Relaxed point defects in ZnMg2As2 (Ibca)

Each is one defect in a periodic cell, named by the atoms that it adds and removes. Nearby atoms may have rearranged, and its site needn't be the most stable one. Unless it was free, the lattice is the bulk crystal's, which may come from another functional.

Mg in place of one As atom (As31Mg33Zn16, charge +1), relaxed in r2SCAN+rVV10:
80
Lattice="0 0 -11.7766 0 12.2606 0 12.2747 0 0" pbc="T T T"
As 9.171 0.277 -11.687
As 0.02 2.988 -11.744
As 6.113 3.042 -11.7
As 3.093 5.834 -11.655
As 6.13 9.21 -11.67
Mg 4.427 1.281 -10.573
Mg 1.689 7.705 -10.554
Mg 7.876 4.639 -10.471
Mg 1.65 11.085 -10.454
Mg 10.496 10.7 -10.43
Zn 1.422 4.432 -10.263
Zn 4.828 10.836 -10.267
Zn 10.83 1.661 -10.231
Zn 7.558 7.786 -10.238
Mg 10.787 7.538 -10.109
Mg 7.641 1.499 -10.005
Mg 4.646 4.578 -9.97
As 3.007 9.332 -8.97
As 3.007 2.843 -8.89
As 9.24 3.142 -8.791
As 0.311 6.18 -8.816
As 12.059 12.197 -8.836
As 6.4 6.072 -8.741
As 9.219 9.109 -8.729
As 5.973 0.125 -8.637
Mg 4.575 7.609 -7.75
Mg 7.655 10.812 -7.593
Mg 10.826 4.781 -7.542
Mg 1.492 1.3 -7.438
Zn 1.416 7.957 -7.389
Mg 4.324 10.832 -7.358
Zn 4.717 1.8 -7.288
Zn 7.607 4.41 -7.258
Zn 10.84 10.54 -7.335
Mg 10.545 1.525 -7.181
Mg 1.804 4.584 -7.235
Mg 7.887 7.569 -7.086
As 0.044 3.076 -5.945
As 3.045 6.475 -5.942
As 6.044 9.215 -5.939
As 9.176 12.004 -5.898
As 9.2 5.786 -5.79
As 12.228 9.166 -5.79
As 3.171 0.201 -5.69
As 6.083 3.139 -5.727
Mg 7.869 1.516 -4.569
Mg 4.277 4.67 -4.514
Mg 10.493 7.603 -4.527
Mg 1.539 10.793 -4.517
Zn 10.88 4.389 -4.379
Zn 4.645 7.705 -4.441
Zn 7.651 10.554 -4.429
Zn 1.381 1.787 -4.304
Mg 4.688 10.723 -4.267
Mg 1.472 7.585 -4.173
Mg 10.703 10.842 -4.187
Mg 4.714 1.599 -4.074
Mg 7.577 4.747 -4.065
As 0.11 0.097 -3.019
As 9.169 3.065 -2.897
As 12.022 6.092 -2.898
As 5.782 6.167 -2.865
As 9.142 9.2 -2.924
As 3.028 3.001 -2.776
As 3.059 9.318 -2.815
As 6.304 12.21 -2.817
Mg 10.73 1.426 -1.617
Mg 1.465 4.676 -1.553
Mg 7.555 7.599 -1.631
Zn 7.621 1.735 -1.366
Zn 4.655 4.47 -1.363
Zn 10.825 7.799 -1.439
Zn 1.357 10.851 -1.359
Mg 1.707 1.276 -1.154
Mg 10.517 4.597 -1.221
Mg 4.377 7.709 -1.153
Mg 7.842 10.724 -1.189
Mg 4.193 11.209 -1.064
As 9.165 6.413 -0.005
As 12.195 9.216 -0.001

Mg in place of one As atom (As31Mg33Zn16, charge +3), relaxed in r2SCAN+rVV10:
80
Lattice="0 0 -11.7766 0 12.2606 0 12.2747 0 0" pbc="T T T"
As 9.168 6.456 -11.77
As 9.17 0.322 -11.679
As 0.013 3.009 -11.728
As 6.079 3.047 -11.699
As 12.236 9.249 -11.702
As 3.11 5.844 -11.636
Mg 4.292 1.35 -10.621
Mg 7.878 4.645 -10.464
Mg 1.701 7.659 -10.511
Mg 10.481 10.766 -10.425
Zn 1.435 4.418 -10.26
Mg 1.538 11.02 -10.289
Zn 10.81 1.705 -10.208
Zn 7.55 7.806 -10.246
Zn 4.839 10.373 -10.111
Mg 7.581 1.496 -10.02
Mg 10.751 7.524 -10.027
Mg 4.655 4.593 -9.945
As 2.994 2.867 -8.871
As 2.944 9.309 -8.882
As 5.799 0.032 -8.845
As 9.184 3.115 -8.767
As 0.284 6.142 -8.808
As 9.185 9.17 -8.778
As 12.023 12.237 -8.797
As 6.406 6.108 -8.746
Mg 4.56 7.583 -7.738
Mg 7.611 10.877 -7.655
Mg 10.795 4.741 -7.525
Mg 1.473 1.33 -7.422
Zn 4.699 1.76 -7.313
Zn 1.344 7.832 -7.317
Zn 10.827 10.538 -7.341
Mg 4.254 10.846 -7.313
Zn 7.601 4.441 -7.244
Mg 1.773 4.562 -7.205
Mg 10.513 1.535 -7.137
Mg 7.911 7.609 -7.109
As 6.053 9.256 -5.951
As 0.026 3.057 -5.882
As 3.041 6.458 -5.926
As 9.157 11.975 -5.901
As 6.09 3.09 -5.767
As 9.203 5.824 -5.793
As 12.219 9.177 -5.794
As 3.195 0.265 -5.667
Mg 7.891 1.51 -4.57
Zn 4.833 7.569 -4.602
Mg 1.573 10.807 -4.61
Mg 4.28 4.626 -4.547
Mg 10.491 7.626 -4.508
Zn 10.879 4.446 -4.367
Zn 7.674 10.538 -4.41
Zn 1.438 1.789 -4.287
Mg 4.708 10.756 -4.281
Mg 1.478 7.583 -4.166
Mg 10.736 10.875 -4.173
Mg 7.604 4.701 -4.107
Mg 4.747 1.627 -4.006
As 0.232 0.056 -2.896
As 9.203 3.046 -2.904
As 5.817 6.13 -2.897
As 12.026 6.132 -2.87
As 9.191 9.244 -2.882
As 3.026 3.057 -2.787
As 3.056 9.334 -2.833
As 6.336 12.213 -2.803
Mg 7.604 7.564 -1.719
Mg 10.766 1.435 -1.594
Zn 1.204 10.469 -1.606
Mg 1.46 4.714 -1.531
Zn 7.64 1.793 -1.354
Zn 4.647 4.472 -1.359
Zn 10.834 7.819 -1.428
Mg 10.51 4.609 -1.219
Mg 4.356 7.642 -1.238
Mg 7.889 10.752 -1.167
Mg 4.416 11.062 -1.164
Mg 1.782 1.382 -1.122
As 6.104 9.186 -0.001

Mg in place of one As atom (As31Mg33Zn16, charge +5), relaxed in r2SCAN+rVV10:
80
Lattice="0 0 -11.7766 0 12.2606 0 12.2747 0 0" pbc="T T T"
As 6.129 3.034 -11.743
As 3.106 5.827 -11.725
As 0.054 9.197 -11.71
As 9.341 6.388 -11.64
Mg 10.504 10.752 -10.612
Mg 4.403 1.408 -10.547
Mg 7.731 4.678 -10.517
Mg 1.869 7.731 -10.492
Mg 10.874 4.725 -10.312
Zn 7.501 7.83 -10.264
Zn 4.821 10.554 -10.296
Mg 7.57 1.497 -10.097
Zn 1.778 4.697 -10.075
Mg 1.481 10.886 -10.081
Zn 10.514 1.363 -10.006
Mg 4.675 4.565 -10.025
Mg 10.92 7.799 -9.97
As 2.919 2.904 -8.967
As 9.335 3.187 -8.858
As 9.109 9.259 -8.947
As 5.893 0.021 -8.819
As 0.266 6.111 -8.795
As 6.356 6.128 -8.839
As 3.089 9.286 -8.797
As 11.947 12.166 -8.768
Mg 4.671 7.608 -7.581
Mg 1.426 1.329 -7.536
Mg 7.618 10.854 -7.54
Zn 4.648 1.634 -7.368
Zn 10.721 10.467 -7.363
Zn 7.504 4.599 -7.282
Mg 10.889 4.735 -7.281
Zn 1.603 7.999 -7.286
Mg 7.943 7.655 -7.21
Mg 1.865 4.517 -7.108
Mg 4.448 10.772 -7.097
Mg 10.559 1.491 -7.042
As 6.075 3.076 -5.956
As 3.089 0.305 -5.856
As 0.06 3.038 -5.88
As 3.064 6.434 -5.918
As 12.22 9.146 -5.887
As 6.202 9.166 -5.911
As 9.141 5.84 -5.813
As 9.263 11.911 -5.842
Mg 7.764 1.407 -4.782
Mg 1.815 10.675 -4.666
Mg 4.416 4.686 -4.644
Mg 10.418 7.677 -4.572
Zn 10.83 4.352 -4.45
Zn 1.494 1.68 -4.42
Zn 4.74 7.799 -4.44
Zn 7.617 10.521 -4.391
Mg 1.363 7.503 -4.286
Mg 4.675 1.481 -4.19
Mg 7.525 4.595 -4.242
Mg 10.919 10.793 -4.208
As 9.163 2.912 -3.111
As 3.073 3.161 -2.953
As 3.012 9.045 -2.979
As 6.402 12.245 -2.967
As 5.922 6.112 -2.912
As 11.903 6.077 -2.929
As 0.408 12.232 -2.902
As 9.298 9.28 -2.824
Mg 10.587 1.09 -2.066
Mg 1.693 5.038 -1.923
Mg 9.904 4.894 -1.793
Mg 4.661 10.716 -1.83
Mg 7.654 7.619 -1.682
Mg 2.192 1.278 -1.527
Zn 7.503 1.69 -1.51
Zn 4.763 4.428 -1.456
Zn 10.925 7.897 -1.453
Zn 1.534 10.455 -1.464
Mg 4.41 7.609 -1.292
Mg 7.857 10.792 -1.228
As 6.148 9.156 -0.059
As 9.231 0.398 -0.029
As 3.158 11.821 -0.017

Mg in place of one As atom (As31Mg33Zn16, charge -1), relaxed in r2SCAN+rVV10:
80
Lattice="0 0 -11.7766 0 12.2606 0 12.2747 0 0" pbc="T T T"
As 3.184 5.903 -11.758
As 9.186 0.227 -11.746
As 0.045 9.169 -11.75
Mg 11.397 3.682 -10.961
Zn 11.466 1.042 -10.723
Mg 7.944 4.647 -10.554
Mg 4.522 1.466 -10.547
Zn 1.612 4.283 -10.488
Mg 1.829 7.625 -10.463
Mg 10.478 10.63 -10.51
Zn 7.529 7.864 -10.364
Zn 4.637 10.631 -10.29
Mg 7.72 1.444 -10.053
Mg 4.709 4.655 -10.091
Mg 10.858 7.519 -10.111
Mg 1.53 10.777 -10.086
As 9.398 3.148 -8.95
As 3.134 2.949 -8.889
As 0.337 6.085 -8.884
As 6.444 6.111 -8.867
As 5.902 0.01 -8.8
As 9.219 9.093 -8.837
As 3.097 9.186 -8.778
As 12.037 12.016 -8.707
Mg 1.515 1.344 -7.6
Mg 4.678 7.517 -7.602
Mg 7.634 10.772 -7.631
Mg 10.873 4.757 -7.494
Zn 7.672 4.461 -7.378
Mg 10.584 1.481 -7.28
Zn 4.709 1.698 -7.33
Mg 1.846 4.576 -7.277
Zn 1.368 7.874 -7.322
Zn 10.766 10.423 -7.287
Mg 7.898 7.583 -7.181
Mg 4.384 10.772 -7.111
As 0.074 3.039 -5.984
As 6.162 9.169 -5.96
As 9.201 11.979 -5.956
As 6.006 3.164 -5.853
As 3.041 6.426 -5.917
As 3.086 0.327 -5.817
As 9.211 5.841 -5.847
As 12.27 9.247 -5.741
Mg 7.74 1.496 -4.8
Mg 10.497 7.693 -4.585
Zn 10.876 4.375 -4.484
Zn 4.66 7.834 -4.469
Zn 7.577 10.58 -4.474
Mg 1.695 10.87 -4.515
Mg 4.185 4.653 -4.446
Zn 1.443 1.75 -4.301
Mg 7.535 4.69 -4.228
Mg 1.459 7.586 -4.21
Mg 10.756 11.004 -4.094
Mg 4.563 1.503 -4.042
As 9.151 2.964 -3.188
As 6.409 0.021 -2.989
As 11.981 6.135 -3.007
As 5.835 6.169 -2.96
As 3.051 9.233 -2.969
As 9.189 9.25 -2.943
As 0.241 0.145 -2.81
As 2.917 3.065 -2.682
Mg 7.557 7.642 -1.718
Mg 4.626 10.891 -1.726
Mg 10.233 4.703 -1.61
Zn 7.655 1.673 -1.531
Mg 10.758 1.668 -1.541
Zn 4.679 4.457 -1.453
Zn 10.847 7.854 -1.501
Zn 1.422 10.678 -1.461
Mg 1.279 4.788 -1.446
Mg 4.366 7.7 -1.31
Mg 7.858 10.788 -1.292
Mg 1.402 1.834 -0.403
As 6.234 3.066 -0.005
As 9.183 6.504 -0.045
As 6.076 9.264 -0.048
As 3.045 12.026 -0.012

Mg in place of one As atom (As31Mg33Zn16, charge -3), relaxed in r2SCAN+rVV10:
80
Lattice="0 0 -11.7766 0 12.2606 0 12.2747 0 0" pbc="T T T"
As 3.089 5.932 -11.754
As 12.256 9.247 -11.762
As 9.107 0.328 -11.677
Zn 12.176 1.399 -10.65
Mg 4.305 1.549 -10.56
Zn 1.632 3.142 -10.639
Mg 7.79 4.691 -10.575
Mg 1.71 7.607 -10.476
Mg 10.545 10.885 -10.477
Mg 11.386 3.948 -10.424
Zn 7.578 7.825 -10.348
Zn 4.681 10.486 -10.343
Mg 1.51 10.866 -10.178
Mg 4.584 4.732 -10.101
Mg 10.773 7.651 -10.131
Mg 7.588 1.529 -10.049
As 9.175 9.218 -8.871
As 5.83 12.248 -8.881
As 9.144 3.281 -8.838
As 0.149 6.2 -8.837
As 6.38 6.173 -8.849
As 3.008 9.235 -8.824
As 3.294 3.033 -8.636
As 12.086 12.017 -8.639
Mg 4.619 7.611 -7.66
Mg 7.588 10.853 -7.654
Mg 1.496 1.441 -7.596
Mg 10.538 1.533 -7.459
Mg 1.678 4.639 -7.386
Mg 10.716 4.869 -7.404
Zn 4.768 1.611 -7.254
Zn 7.57 4.503 -7.323
Zn 1.29 7.898 -7.345
Zn 10.841 10.358 -7.275
Mg 7.882 7.658 -7.193
Mg 4.322 10.807 -7.175
As 12.223 3.087 -6.033
As 3.021 6.435 -6.005
As 6.118 9.232 -5.984
As 9.238 11.988 -6.014
As 3.064 0.32 -5.802
As 6.156 3.069 -5.796
As 9.095 5.923 -5.726
As 0.001 9.179 -5.666
Mg 7.909 1.472 -4.672
Mg 4.305 4.642 -4.681
Mg 10.511 7.653 -4.475
Zn 4.655 7.827 -4.522
Zn 7.591 10.615 -4.506
Mg 1.735 10.808 -4.534
Zn 1.378 1.777 -4.419
Zn 10.833 4.428 -4.416
Mg 1.502 7.476 -4.185
Mg 10.781 10.964 -4.181
Mg 4.586 1.521 -4.059
Mg 7.591 4.598 -4.078
As 6.427 0.028 -2.989
As 9.283 2.931 -3.014
As 2.908 3.212 -2.991
As 5.822 6.162 -3.019
As 3.065 9.174 -2.978
As 0.25 0.097 -2.906
As 12.032 6.088 -2.901
As 9.193 9.304 -2.931
Mg 7.582 7.617 -1.774
Mg 4.745 10.752 -1.796
Zn 4.554 4.537 -1.501
Zn 10.853 7.851 -1.499
Zn 1.448 10.632 -1.503
Zn 7.624 1.665 -1.44
Mg 10.43 4.601 -1.41
Mg 10.927 1.569 -1.296
Mg 4.367 7.639 -1.292
Mg 1.272 4.55 -1.217
Mg 7.899 10.827 -1.229
Mg 1.768 1.555 -1.102
As 9.185 6.457 -0.069
As 6.153 9.182 -0.08
As 3.201 11.866 -0.094
As 6.085 3.107 -0.044

Mg in place of one As atom (As31Mg33Zn16, charge +2, atomic moments summing to 0.4 μB), relaxed in r2SCAN+rVV10:
80
Lattice="0 0 -11.7766 0 12.2606 0 12.2747 0 0" pbc="T T T"
As 12.212 9.222 -11.754
As 9.175 0.299 -11.688
As 0.024 3 -11.739
As 6.101 3.044 -11.701
As 6.109 9.217 -11.731
As 3.097 5.835 -11.649
Mg 4.378 1.307 -10.595
Mg 7.874 4.65 -10.48
Mg 1.693 7.677 -10.536
Mg 10.491 10.728 -10.436
Mg 1.575 11.033 -10.389
Zn 1.426 4.429 -10.259
Zn 10.825 1.685 -10.23
Zn 7.549 7.818 -10.242
Zn 4.82 10.631 -10.187
Mg 10.772 7.537 -10.07
Mg 7.621 1.5 -10.015
Mg 4.649 4.585 -9.961
As 2.999 2.851 -8.886
As 2.987 9.322 -8.94
As 9.219 3.14 -8.793
As 6.402 6.097 -8.754
As 0.298 6.166 -8.808
As 9.2 9.144 -8.752
As 12.042 12.218 -8.825
As 5.893 0.088 -8.729
Mg 4.573 7.597 -7.738
Mg 7.635 10.843 -7.61
Mg 10.814 4.762 -7.53
Mg 1.481 1.31 -7.432
Zn 1.379 7.903 -7.354
Zn 4.698 1.781 -7.295
Zn 7.605 4.43 -7.263
Zn 10.833 10.551 -7.341
Mg 4.29 10.832 -7.33
Mg 10.529 1.534 -7.174
Mg 1.789 4.571 -7.216
Mg 7.898 7.587 -7.102
As 0.036 3.061 -5.911
As 3.037 6.478 -5.933
As 6.047 9.231 -5.941
As 9.172 12.002 -5.896
As 6.086 3.123 -5.753
As 9.198 5.805 -5.794
As 12.221 9.18 -5.795
As 3.179 0.23 -5.679
Mg 7.883 1.526 -4.569
Mg 1.554 10.799 -4.551
Mg 4.28 4.658 -4.529
Mg 10.489 7.618 -4.527
Zn 4.697 7.672 -4.483
Zn 10.877 4.42 -4.376
Zn 7.664 10.548 -4.431
Zn 1.411 1.782 -4.285
Mg 4.701 10.744 -4.275
Mg 1.464 7.592 -4.169
Mg 10.723 10.863 -4.174
Mg 4.73 1.616 -4.052
Mg 7.585 4.735 -4.085
As 0.178 0.073 -2.947
As 9.184 3.069 -2.894
As 12.02 6.113 -2.889
As 5.791 6.155 -2.876
As 9.163 9.224 -2.912
As 3.032 3.024 -2.78
As 3.061 9.327 -2.827
As 6.323 12.218 -2.82
Mg 7.573 7.59 -1.684
Mg 10.752 1.44 -1.608
Mg 1.462 4.692 -1.552
Zn 7.631 1.762 -1.363
Zn 4.654 4.468 -1.362
Zn 10.825 7.817 -1.448
Zn 1.351 10.721 -1.411
Mg 10.513 4.616 -1.214
Mg 4.361 7.677 -1.186
Mg 7.869 10.744 -1.19
Mg 1.756 1.313 -1.124
Mg 4.339 11.128 -1.121
As 9.16 6.453 -0.002

Mg in place of one As atom (As31Mg33Zn16, charge +4, atomic moments summing to 0.3 μB), relaxed in r2SCAN+rVV10:
80
Lattice="0 0 -11.7766 0 12.2606 0 12.2747 0 0" pbc="T T T"
As 6.144 3.048 -11.751
As 3.126 5.851 -11.718
As 9.351 6.355 -11.664
As 0.058 9.187 -11.712
Mg 4.42 1.421 -10.558
Mg 10.521 10.755 -10.602
Mg 7.757 4.675 -10.506
Mg 1.859 7.71 -10.459
Mg 11.001 4.559 -10.45
Zn 7.517 7.825 -10.292
Zn 4.794 10.553 -10.292
Zn 1.693 4.585 -10.211
Mg 7.59 1.501 -10.078
Zn 10.6 1.465 -10.104
Mg 1.488 10.875 -10.078
Mg 4.668 4.596 -10.016
Mg 10.9 7.736 -9.992
As 2.95 2.913 -8.975
As 9.128 9.248 -8.951
As 5.89 0.021 -8.82
As 9.316 3.192 -8.846
As 0.286 6.096 -8.827
As 6.378 6.131 -8.835
As 3.079 9.285 -8.771
As 11.962 12.209 -8.808
Mg 1.443 1.348 -7.553
Mg 4.685 7.611 -7.592
Mg 7.625 10.847 -7.561
Zn 4.663 1.638 -7.354
Zn 10.751 10.49 -7.379
Zn 7.508 4.572 -7.273
Mg 10.877 4.763 -7.336
Zn 1.572 7.964 -7.279
Mg 1.864 4.54 -7.171
Mg 7.951 7.656 -7.215
Mg 10.557 1.508 -7.079
Mg 4.444 10.782 -7.086
As 0.065 3.058 -5.913
As 6.045 3.088 -5.904
As 3.083 6.426 -5.939
As 6.21 9.174 -5.921
As 12.215 9.155 -5.87
As 9.26 11.924 -5.87
As 3.085 0.325 -5.847
As 9.147 5.847 -5.817
Mg 7.76 1.413 -4.781
Mg 1.786 10.701 -4.681
Mg 4.363 4.683 -4.587
Mg 10.43 7.674 -4.558
Zn 10.842 4.379 -4.477
Zn 4.738 7.804 -4.46
Zn 1.477 1.706 -4.411
Zn 7.631 10.522 -4.4
Mg 1.43 7.489 -4.257
Mg 7.536 4.622 -4.215
Mg 10.877 10.815 -4.186
Mg 4.635 1.47 -4.12
As 9.185 2.915 -3.13
As 11.947 6.091 -2.952
As 3.034 9.111 -3.012
As 6.418 12.246 -2.969
As 3.015 3.155 -2.895
As 5.897 6.123 -2.917
As 0.379 12.249 -2.903
As 9.281 9.259 -2.819
Mg 10.62 1.164 -1.98
Mg 4.662 10.753 -1.819
Mg 10.075 4.794 -1.731
Mg 1.517 4.878 -1.694
Mg 7.66 7.575 -1.666
Zn 7.524 1.697 -1.514
Zn 1.516 10.471 -1.471
Mg 2.056 1.332 -1.422
Zn 4.73 4.445 -1.445
Zn 10.922 7.857 -1.444
Mg 4.373 7.627 -1.335
Mg 7.852 10.777 -1.231
As 6.124 9.152 -0.065
As 9.214 0.382 -0.014
As 3.142 11.841 -0.021

Mg in place of one As atom (As31Mg33Zn16, charge -2, atomic moments summing to 0.4 μB), relaxed in r2SCAN+rVV10:
80
Lattice="0 0 -11.7766 0 12.2606 0 12.2747 0 0" pbc="T T T"
As 9.126 0.321 -11.689
As 3.059 5.84 -11.705
As 12.267 9.242 -11.749
Zn 12.224 1.389 -10.824
Zn 1.645 3.271 -10.602
Mg 7.812 4.689 -10.563
Mg 4.364 1.516 -10.539
Mg 11.349 4.043 -10.512
Mg 1.722 7.601 -10.476
Mg 10.542 10.871 -10.485
Zn 7.584 7.842 -10.352
Zn 4.686 10.505 -10.333
Mg 1.524 10.855 -10.154
Mg 4.631 4.713 -10.055
Mg 10.783 7.646 -10.122
Mg 7.631 1.513 -10.039
As 0.164 6.168 -8.854
As 9.195 9.217 -8.86
As 5.853 12.243 -8.869
As 9.2 3.267 -8.849
As 6.41 6.176 -8.845
As 3.016 9.22 -8.815
As 3.28 3.003 -8.65
As 12.093 12.151 -8.731
Mg 4.638 7.595 -7.645
Mg 7.596 10.838 -7.641
Mg 1.54 1.403 -7.52
Mg 10.544 1.552 -7.391
Mg 1.703 4.639 -7.374
Mg 10.731 4.874 -7.401
Zn 1.301 7.879 -7.355
Zn 7.6 4.503 -7.327
Zn 10.842 10.463 -7.319
Zn 4.77 1.592 -7.246
Mg 7.9 7.656 -7.18
Mg 4.338 10.792 -7.17
As 12.253 3.096 -6.014
As 3.026 6.429 -5.998
As 6.124 9.218 -5.969
As 9.226 12.004 -6.007
As 3.1 0.293 -5.761
As 6.114 3.097 -5.806
As 9.098 5.91 -5.722
As 12.257 9.207 -5.735
Mg 7.862 1.479 -4.691
Mg 4.275 4.648 -4.631
Mg 10.496 7.681 -4.507
Zn 4.646 7.826 -4.501
Zn 7.584 10.602 -4.489
Mg 1.729 10.779 -4.533
Zn 1.391 1.762 -4.413
Zn 10.834 4.429 -4.426
Mg 1.481 7.495 -4.224
Mg 10.763 10.958 -4.189
Mg 7.564 4.61 -4.085
Mg 4.592 1.519 -4.027
As 6.424 0.021 -2.981
As 9.255 2.931 -3.044
As 5.803 6.157 -2.991
As 0.247 0.079 -2.926
As 2.889 3.182 -2.916
As 12.01 6.125 -2.931
As 3.036 9.139 -2.945
As 9.187 9.301 -2.921
Mg 7.572 7.613 -1.763
Mg 4.724 10.743 -1.802
Zn 4.57 4.517 -1.464
Mg 10.377 4.63 -1.472
Zn 10.846 7.866 -1.495
Zn 1.441 10.628 -1.494
Mg 10.87 1.546 -1.397
Zn 7.623 1.651 -1.436
Mg 1.213 4.614 -1.282
Mg 4.329 7.593 -1.251
Mg 7.884 10.821 -1.218
Mg 1.735 1.514 -1.135
As 9.193 6.462 -0.058
As 6.12 9.169 -0.075
As 3.19 11.889 -0.09
As 6.108 3.099 -0.025

Zn in place of one As atom (As31Mg32Zn17, charge +1), relaxed in r2SCAN+rVV10:
80
Lattice="0 0 -11.7766 0 12.2606 0 12.2747 0 0" pbc="T T T"
As 9.228 6.424 -11.771
As 9.008 0.192 -11.697
As 6.164 3.074 -11.744
As 0.015 9.196 -11.73
As 3.274 5.998 -11.64
Zn 12.223 3.142 -11.466
Mg 4.399 1.479 -10.54
Mg 7.89 4.652 -10.49
Mg 10.474 10.699 -10.528
Zn 10.618 1.55 -10.391
Zn 1.541 4.621 -10.383
Mg 1.818 7.725 -10.431
Zn 7.549 7.827 -10.314
Zn 4.704 10.582 -10.264
Mg 10.848 7.543 -10.085
Mg 1.442 10.874 -10.08
Mg 7.556 1.482 -9.999
Mg 4.705 4.64 -9.992
As 11.927 0.01 -8.869
As 2.996 2.989 -8.935
As 9.267 3.12 -8.86
As 5.815 0.033 -8.778
As 6.436 6.129 -8.801
As 0.333 6.194 -8.796
As 9.204 9.137 -8.845
As 3.044 9.32 -8.747
Mg 1.441 1.396 -7.593
Mg 10.848 4.753 -7.56
Mg 4.659 7.609 -7.638
Mg 7.605 10.81 -7.644
Zn 10.781 10.511 -7.361
Zn 4.62 1.757 -7.342
Zn 7.578 4.476 -7.295
Zn 1.441 7.89 -7.314
Mg 10.509 1.527 -7.16
Mg 1.816 4.609 -7.229
Mg 7.928 7.611 -7.135
Mg 4.386 10.814 -7.061
As 0.028 3.08 -5.968
As 3.083 6.444 -5.934
As 6.163 9.187 -5.947
As 9.2 11.945 -5.93
As 3.029 0.362 -5.826
As 6.087 3.087 -5.828
As 9.21 5.794 -5.831
As 12.24 9.207 -5.798
Mg 7.824 1.448 -4.685
Mg 4.36 4.69 -4.586
Mg 10.481 7.633 -4.563
Mg 1.729 10.78 -4.597
Zn 4.702 7.81 -4.484
Zn 7.586 10.554 -4.461
Zn 1.403 1.752 -4.394
Zn 10.871 4.381 -4.44
Mg 1.472 7.514 -4.206
Mg 10.775 10.884 -4.168
Mg 4.608 1.489 -4.11
Mg 7.609 4.643 -4.136
As 9.251 2.915 -3.023
As 5.869 6.147 -2.95
As 3.053 9.194 -2.997
As 6.39 12.256 -2.981
As 0.252 0.053 -2.878
As 2.992 3.188 -2.876
As 12.008 6.062 -2.881
As 9.215 9.213 -2.919
Mg 7.614 7.566 -1.687
Mg 4.638 10.828 -1.732
Mg 10.726 1.358 -1.491
Zn 7.55 1.651 -1.472
Mg 10.256 4.666 -1.486
Zn 10.856 7.84 -1.46
Zn 1.442 10.54 -1.485
Mg 1.866 1.45 -1.372
Zn 4.708 4.507 -1.405
Mg 1.553 4.873 -1.432
Mg 4.398 7.698 -1.337
Mg 7.821 10.723 -1.321
As 6.108 9.21 -0.03
As 3.054 11.942 -0.015

Zn in place of one As atom (As31Mg32Zn17, charge +3), relaxed in r2SCAN+rVV10:
80
Lattice="0 0 -11.7766 0 12.2606 0 12.2747 0 0" pbc="T T T"
As 9.177 0.323 -11.668
As 0.036 2.984 -11.735
As 6.111 3.072 -11.709
As 12.232 9.24 -11.683
As 3.133 5.836 -11.628
Mg 4.381 1.305 -10.724
Mg 7.88 4.663 -10.453
Mg 1.719 7.645 -10.512
Mg 10.449 10.746 -10.416
Zn 1.453 4.4 -10.265
Zn 4.767 10.487 -10.281
Zn 10.814 1.703 -10.207
Zn 7.514 7.793 -10.234
Mg 1.447 10.918 -10.179
Mg 7.601 1.514 -10.006
Mg 10.74 7.484 -10.039
Mg 4.659 4.559 -9.935
As 5.811 0.024 -8.876
As 2.988 2.789 -8.934
As 2.998 9.298 -8.908
As 9.211 3.141 -8.775
As 0.298 6.132 -8.82
As 9.19 9.13 -8.764
As 11.984 12.227 -8.766
As 6.4 6.086 -8.719
Mg 4.58 7.588 -7.716
Mg 7.601 10.849 -7.68
Mg 10.814 4.755 -7.51
Mg 1.475 1.302 -7.419
Zn 4.714 1.749 -7.35
Zn 1.354 7.85 -7.351
Zn 10.8 10.502 -7.327
Mg 4.29 10.841 -7.325
Zn 7.617 4.437 -7.23
Mg 1.798 4.538 -7.233
Mg 10.495 1.553 -7.116
Mg 7.9 7.596 -7.084
As 0.042 3.057 -5.887
As 3.027 6.467 -5.934
As 6.056 9.269 -5.923
As 9.12 11.978 -5.912
As 6.096 3.071 -5.776
As 9.216 5.822 -5.776
As 12.235 9.17 -5.795
As 3.214 0.254 -5.669
Mg 4.314 4.649 -4.582
Zn 4.797 7.598 -4.577
Mg 1.599 10.789 -4.611
Mg 7.872 1.497 -4.546
Mg 10.488 7.643 -4.497
Zn 10.899 4.449 -4.36
Zn 7.66 10.556 -4.377
Zn 1.469 1.776 -4.315
Mg 4.71 10.769 -4.211
Mg 10.745 10.894 -4.211
Mg 7.613 4.694 -4.096
Mg 1.476 7.576 -4.15
Mg 4.737 1.64 -3.997
As 0.25 0.047 -2.904
As 9.218 3.028 -2.911
As 5.823 6.141 -2.91
As 9.219 9.29 -2.87
As 3.019 3.115 -2.826
As 12.015 6.144 -2.849
As 3.073 9.347 -2.783
As 6.272 12.229 -2.713
Mg 7.593 7.611 -1.745
Mg 10.773 1.413 -1.594
Zn 1.164 10.422 -1.628
Mg 1.462 4.739 -1.518
Zn 7.641 1.782 -1.354
Zn 4.668 4.489 -1.37
Zn 10.807 7.83 -1.419
Mg 1.8 1.416 -1.219
Mg 10.506 4.595 -1.211
Mg 4.38 7.657 -1.211
Mg 7.86 10.766 -1.15
Zn 4.246 11.207 -1.086
As 9.143 6.459 -0.019
As 6.131 9.177 0
